Relaxed structures: Im-3m Fe(110) on P63/mmc Hf(0001)

8 cells of Fe(110) on 5 of Hf(0001), with [001] along [1-100]; the film is strained by −1.5% and −3.5% in the plane and +2.7% along its normal. The learned potential PET-MAD placed the film on the substrate, for up to three pairs of terminations. DFT then relaxed up to 6 Å on each side of the interface, with the rest of the substrate held and the rest of the film rigid, and the same atoms of each slab alone.

The interface (Fe48Hf25), relaxed in r2SCAN+rVV10:
73
Lattice="0 5.5126 0 -7.9568 -2.7563 0 0 0 35.84" pbc="T T F"
Hf -6.369 -1.838 6.526
Hf -4.778 0.919 6.526
Hf -1.595 0.919 6.526
Hf -3.186 3.675 6.526
Hf -0.004 3.675 6.526
Hf -4.775 -0.92 8.947
Hf -6.366 1.836 8.947
Hf -3.183 1.836 8.947
Hf -0.001 1.836 8.947
Hf -1.592 4.593 8.947
Hf -6.365 -1.837 11.51
Hf -4.774 0.919 11.51
Hf -1.591 0.919 11.51
Hf -3.183 3.675 11.51
Hf 0 3.675 11.51
Hf -7.954 -0.918 14.026
Hf -4.78 -0.926 14.029
Hf -6.37 1.831 14.048
Hf -3.174 1.836 14.029
Hf -1.591 4.583 14.047
Hf -6.36 -1.793 16.544
Hf -4.757 0.903 16.528
Hf -1.601 0.963 16.541
Hf -3.201 3.659 16.53
Hf 0 3.646 16.561
Fe -4.022 -1.129 18.927
Fe -6 0.239 18.871
Fe -3.936 1.628 18.926
Fe 0 1.59 18.851
Fe -1.958 2.995 18.871
Fe -2.021 0.197 18.971
Fe -5.937 2.953 18.971
Fe -0.001 4.405 18.999
Fe -5.972 -1.145 20.996
Fe -3.983 0.234 21
Fe -0.001 0.239 21.006
Fe -5.965 1.606 21.003
Fe -1.986 1.612 20.996
Fe -3.975 2.99 20.999
Fe 0 2.986 20.995
Fe -1.992 4.362 21.002
Fe -3.978 -1.147 23.064
Fe -5.967 0.231 23.065
Fe -1.989 0.233 23.067
Fe -3.981 1.61 23.064
Fe -0.001 1.611 23.064
Fe -5.968 2.99 23.066
Fe -1.991 2.987 23.065
Fe -0.001 4.365 23.065
Fe -5.968 -1.146 25.129
Fe -3.979 0.232 25.129
Fe -0.001 0.232 25.129
Fe -5.968 1.61 25.129
Fe -1.99 1.61 25.129
Fe -3.979 2.989 25.129
Fe -0.001 2.989 25.129
Fe -1.99 4.367 25.129
Fe -3.979 -1.146 27.203
Fe -5.968 0.232 27.203
Fe -1.99 0.232 27.203
Fe -3.979 1.61 27.203
Fe -0.001 1.61 27.203
Fe -5.968 2.989 27.203
Fe -1.99 2.989 27.203
Fe -0.001 4.367 27.203
Fe -5.968 -1.146 29.276
Fe -3.979 0.232 29.276
Fe -0.001 0.232 29.276
Fe -5.968 1.61 29.276
Fe -1.99 1.61 29.276
Fe -3.979 2.989 29.276
Fe -0.001 2.989 29.276
Fe -1.99 4.367 29.276

The strained slab of Im-3m Fe(110) alone (Fe48), relaxed in r2SCAN+rVV10:
48
Lattice="0 5.5126 0 -7.9568 -2.7563 0 0 0 24" pbc="T T F"
Fe -3.979 -1.144 6.839
Fe -5.969 0.234 6.839
Fe -1.99 0.234 6.839
Fe -3.979 1.612 6.839
Fe -0.001 1.612 6.839
Fe -5.969 2.99 6.839
Fe -1.99 2.99 6.839
Fe -0.001 4.368 6.839
Fe -5.969 -1.144 8.894
Fe -3.979 0.234 8.894
Fe -0.001 0.234 8.894
Fe -5.969 1.612 8.894
Fe -1.99 1.612 8.894
Fe -3.979 2.99 8.894
Fe -0.001 2.99 8.894
Fe -1.99 4.368 8.894
Fe -3.979 -1.144 10.963
Fe -5.969 0.234 10.963
Fe -1.99 0.234 10.963
Fe -3.979 1.612 10.963
Fe -0.001 1.612 10.963
Fe -5.969 2.99 10.963
Fe -1.99 2.99 10.963
Fe -0.001 4.368 10.963
Fe -5.969 -1.144 13.037
Fe -3.979 0.234 13.037
Fe -0.001 0.234 13.037
Fe -5.969 1.612 13.037
Fe -1.99 1.612 13.037
Fe -3.979 2.99 13.037
Fe -0.001 2.99 13.037
Fe -1.99 4.368 13.037
Fe -3.979 -1.144 15.11
Fe -5.969 0.234 15.11
Fe -1.99 0.234 15.11
Fe -3.979 1.612 15.11
Fe -0.001 1.612 15.11
Fe -5.969 2.99 15.11
Fe -1.99 2.99 15.11
Fe -0.001 4.368 15.11
Fe -5.969 -1.144 17.183
Fe -3.979 0.234 17.183
Fe -0.001 0.234 17.183
Fe -5.969 1.612 17.183
Fe -1.99 1.612 17.183
Fe -3.979 2.99 17.183
Fe -0.001 2.99 17.183
Fe -1.99 4.368 17.183
